Relaxed crystal structures

FeSeF7 (R-3m), relaxed in r2SCAN+U+rVV10:
{"group": "R-3m", "cell": {"a": 6.586, "c": 26.587}, "sites": [["Fe", "6c", 0, 0, 0.2301], ["Se", "6c", 0, 0, 0.4243], ["F", "6c", 0, 0, 0.2965], ["F", "18h", 0.1248, 0.8752, 0.6109], ["F", "18h", 0.1503, 0.8497, 0.205]]}

FeSeF7 (P21), relaxed in r2SCAN+U+rVV10:
{"group": "P2_1", "cell": {"a": 5.279, "b": 5.219, "c": 10.252, "beta": 102.73}, "sites": [["Fe", "2a", 0.2451, 0, -0.0056], ["Se", "2a", 0.7107, 0.0778, 0.2975], ["F", "2a", 0.3197, 0.0834, 0.1827], ["F", "2a", 0.192, 0.9233, 0.8093], ["F", "2a", 0.4274, 0.312, 0.9647], ["F", "2a", 0.9265, 0.19, 0.9687], ["F", "2a", 0.5887, 0.3062, 0.3821], ["F", "2a", 0.0081, 0.0969, 0.4081], ["F", "2a", 0.6091, 0.8373, 0.3874]]}

FeSeF7 (P21/c), relaxed in r2SCAN+U+rVV10:
{"group": "P2_1/c", "cell": {"a": 13.056, "b": 5.165, "c": 7.52, "beta": 105.15}, "sites": [["Fe", "4e", 0.1033, 0.2596, 0.3106], ["Se", "4e", 0.3263, 1.0426, 0.6302], ["F", "4e", 0.2382, 0.4309, 0.3375], ["F", "4e", 0.1872, 0.9647, 0.4191], ["F", "4e", 0.0266, 0.5682, 0.2133], ["F", "4e", 0.1051, 0.3535, 0.5638], ["F", "4e", 0.3973, 0.9868, 0.4715], ["F", "4e", 0.4417, 0.0412, 0.8086], ["F", "4e", 0.3112, 0.7227, 0.6601]]}

FeSeF7 (R3m), relaxed in r2SCAN+U+rVV10:
{"group": "R3m", "cell": {"a": 7.5, "c": 29.96}, "sites": [["Fe", "9b", 0.1663, 0.8337, 0], ["Se", "3a", 0, 0, 0.2334], ["Se", "3a", 0, 0, 0.4311], ["Se", "3a", 0, 0, 0.9016], ["F", "9b", 0.1089, 0.8911, 0.2021], ["F", "9b", 0.109, 0.891, 0.4628], ["F", "9b", 0.1206, 0.8794, 0.3282], ["F", "9b", 0.1665, 0.8335, 0.9335], ["F", "9b", 0.1758, 0.8242, 0.0619], ["F", "9b", 0.2128, 0.7872, 0.6631], ["F", "9b", 0.2246, 0.7754, 0.5369]]}

SeF4 (P212121), no spin, relaxed in r2SCAN+U+rVV10:
{"group": "P2_12_12_1", "cell": {"a": 4.683, "b": 5.396, "c": 11.506}, "sites": [["Se", "4a", 0.1628, 0.4106, 0.125], ["F", "4a", 0.3583, 0.1502, 0.0603], ["F", "4a", 1.0266, 0.699, 0.1902], ["F", "4a", 0.4399, 0.4329, 0.22], ["F", "4a", 0.3178, 0.5933, 0.0225]]}

FeSeF7 (C2), relaxed in r2SCAN+U+rVV10:
{"group": "C2", "cell": {"a": 75.343, "b": 5.061, "c": 5.32, "beta": 93.06}, "sites": [["Fe", "4c", 0.0243, 0.0013, 0.989], ["Fe", "4c", 0.0243, 0.5009, 0.4893], ["Fe", "4c", 0.0729, 0, 0.9691], ["Fe", "4c", 0.073, 0.502, 0.4686], ["Se", "4c", 0.1167, 0.2108, 0.713], ["Se", "4c", 0.1585, 0.5215, 0.2561], ["Se", "4c", 0.1939, 0.0172, 0.5921], ["Se", "4c", 0.2316, 0.6949, 0.1241], ["F", "2a", 0, 0.1205, 0], ["F", "2b", 0, 0.3819, 0.5], ["F", "4c", 0.0185, 0.8105, 0.6812], ["F", "4c", 0.0301, 0.1914, 0.2972], ["F", "4c", 0.0185, 0.6917, 0.1813], ["F", "4c", 0.0301, 0.3107, 0.7973], ["F", "4c", 0.0485, 0.8847, 0.9771], ["F", "4c", 0.0486, 0.6168, 0.4802], ["F", "4c", 0.0677, 0.1887, 0.6592], ["F", "4c", 0.0782, 0.8118, 0.2769], ["F", "4c", 0.0675, 0.311, 0.1604], ["F", "4c", 0.0785, 0.688, 0.7809], ["F", "4c", 0.0977, 0.1076, 0.9648], ["F", "4c", 0.0977, 0.4056, 0.4684], ["F", "4c", 0.1313, -0.0025, 0.8699], ["F", "4c", 0.1316, 0.2669, 0.4757], ["F", "4c", 0.1082, 0.9501, 0.5481], ["F", "4c", 0.1454, 0.4821, -0.0385], ["F", "4c", 0.1464, 0.8003, 0.3003], ["F", "4c", 0.1721, 0.6355, 0.5337], ["F", "4c", 0.1744, 0.6566, 0.0822], ["F", "4c", 0.1826, 0.1631, 0.3097], ["F", "4c", 0.2045, 0.9226, 0.8985], ["F", "4c", 0.2056, 0.3043, 0.622], ["F", "4c", 0.1764, 0.124, 0.7546], ["F", "4c", 0.2402, 0.4789, 0.8788], ["F", "4c", 0.2231, 0.8576, 0.4018], ["F", "4c", 0.215, 0.4689, 0.147], ["F", "4c", 0.2461, 0.5363, 0.3277]]}

FeSeF7 (R3c), relaxed in r2SCAN+U+rVV10:
{"group": "R3c", "cell": {"a": 20.521, "c": 7.645}, "sites": [["Fe", "18b", 0.1214, 0.0594, 0], ["Se", "18b", 0.2733, 0.2184, 0.2448], ["F", "18b", 0.1201, 0.0495, 0.2501], ["F", "18b", 0.0453, 0.0889, 0.0009], ["F", "18b", 0.1995, 0.1637, 0.0382], ["F", "18b", 0.1967, 0.032, 0.9593], ["F", "18b", 0.3431, 0.2579, 0.0886], ["F", "18b", 0.3412, 0.2569, 0.4111], ["F", "18b", 0.2796, 0.1393, 0.2495]]}

FeSeF7 (C2/c), relaxed in r2SCAN+U+rVV10:
{"group": "C2/c", "cell": {"a": 5.707, "b": 13.084, "c": 7.085, "beta": 99.35}, "sites": [["Fe", "4a", 0, 0, 0], ["Se", "4e", 0, 0.3746, 0.25], ["F", "4e", 0, 0.0587, 0.25], ["F", "8f", 0.0589, 0.2817, 0.0984], ["F", "8f", 0.1735, 0.1291, 0.6235], ["F", "8f", 0.199, 0.4495, 0.0083]]}

FeSeF7 (P-3m1), relaxed in r2SCAN+U+rVV10:
{"group": "P-3m1", "cell": {"a": 7.559, "c": 16.236}, "sites": [["Fe", "6i", 0.1666, 0.8334, 0.1834], ["Se", "2c", 0, 0, 0.3638], ["Se", "2d", "1/3", "2/3", 0.3643], ["Se", "2d", "1/3", "2/3", 0.9981], ["F", "6i", 0.108, 0.892, 0.5778], ["F", "6i", 0.1195, 0.8805, 0.8115], ["F", "6i", 0.1641, 0.8359, 0.3064], ["F", "6i", 0.1795, 0.8205, 0.0697], ["F", "6i", 0.4392, 0.5608, 0.9375], ["F", "6i", 0.4412, 0.5588, 0.4224], ["F", "6i", 0.4514, 0.5486, 0.198]]}

FeSeF7 (P21), relaxed in r2SCAN+U+rVV10:
{"group": "P2_1", "cell": {"a": 5.074, "b": 5.384, "c": 18.558, "beta": 94.8}, "sites": [["Fe", "2a", 0.2187, 0, 0.3996], ["Fe", "2a", 0.2768, 0.0045, 0.5986], ["Se", "2a", 0.2866, 0.7063, 0.0389], ["Se", "2a", 0.303, 0.619, 0.749], ["F", "2a", 0.0377, 0.6996, 0.4238], ["F", "2a", 0.0799, 0.6997, 0.5776], ["F", "2a", 0.0845, 0.9757, 0.3014], ["F", "2a", 0.104, 0.7292, 0.8098], ["F", "2a", 0.1023, 0.4106, 0.0349], ["F", "2a", 0.1162, 0.7784, 0.111], ["F", "2a", 0.2019, 0.97, 0.6972], ["F", "2a", 0.3551, 0.3481, 0.7969], ["F", "2a", 0.3639, 0.0255, 0.4996], ["F", "2a", 0.4118, 0.2988, 0.3776], ["F", "2a", 0.4268, 0.2615, 0.2078], ["F", "2a", 0.4651, 0.0481, 0.9136], ["F", "2a", 0.4742, 0.306, 0.623], ["F", "2a", 0.4814, 0.9901, 0.0607]]}

FeSeF7 (Cmc21), relaxed in r2SCAN+U:
{"group": "Cmc2_1", "cell": {"a": 7.491, "b": 26.275, "c": 5.292}, "sites": [["Fe", "8b", 0.2499, 0.2001, 0], ["Se", "4a", 0, 0.1085, 0.4172], ["Se", "4a", 0, 0.4209, 0.3491], ["F", "4a", 0, 0.0941, 0.1044], ["F", "4a", 0, 0.1959, 0.9003], ["F", "4a", 0, 0.2951, 0.5892], ["F", "4a", 0, 0.402, 0.6554], ["F", "8b", 0.164, 0.465, 0.4152], ["F", "8b", 0.1658, 0.0634, 0.4637], ["F", "8b", 0.1969, 0.1606, 0.2993], ["F", "8b", 0.2017, 0.3631, 0.3227], ["F", "8b", 0.205, 0.2608, 0.1969]]}
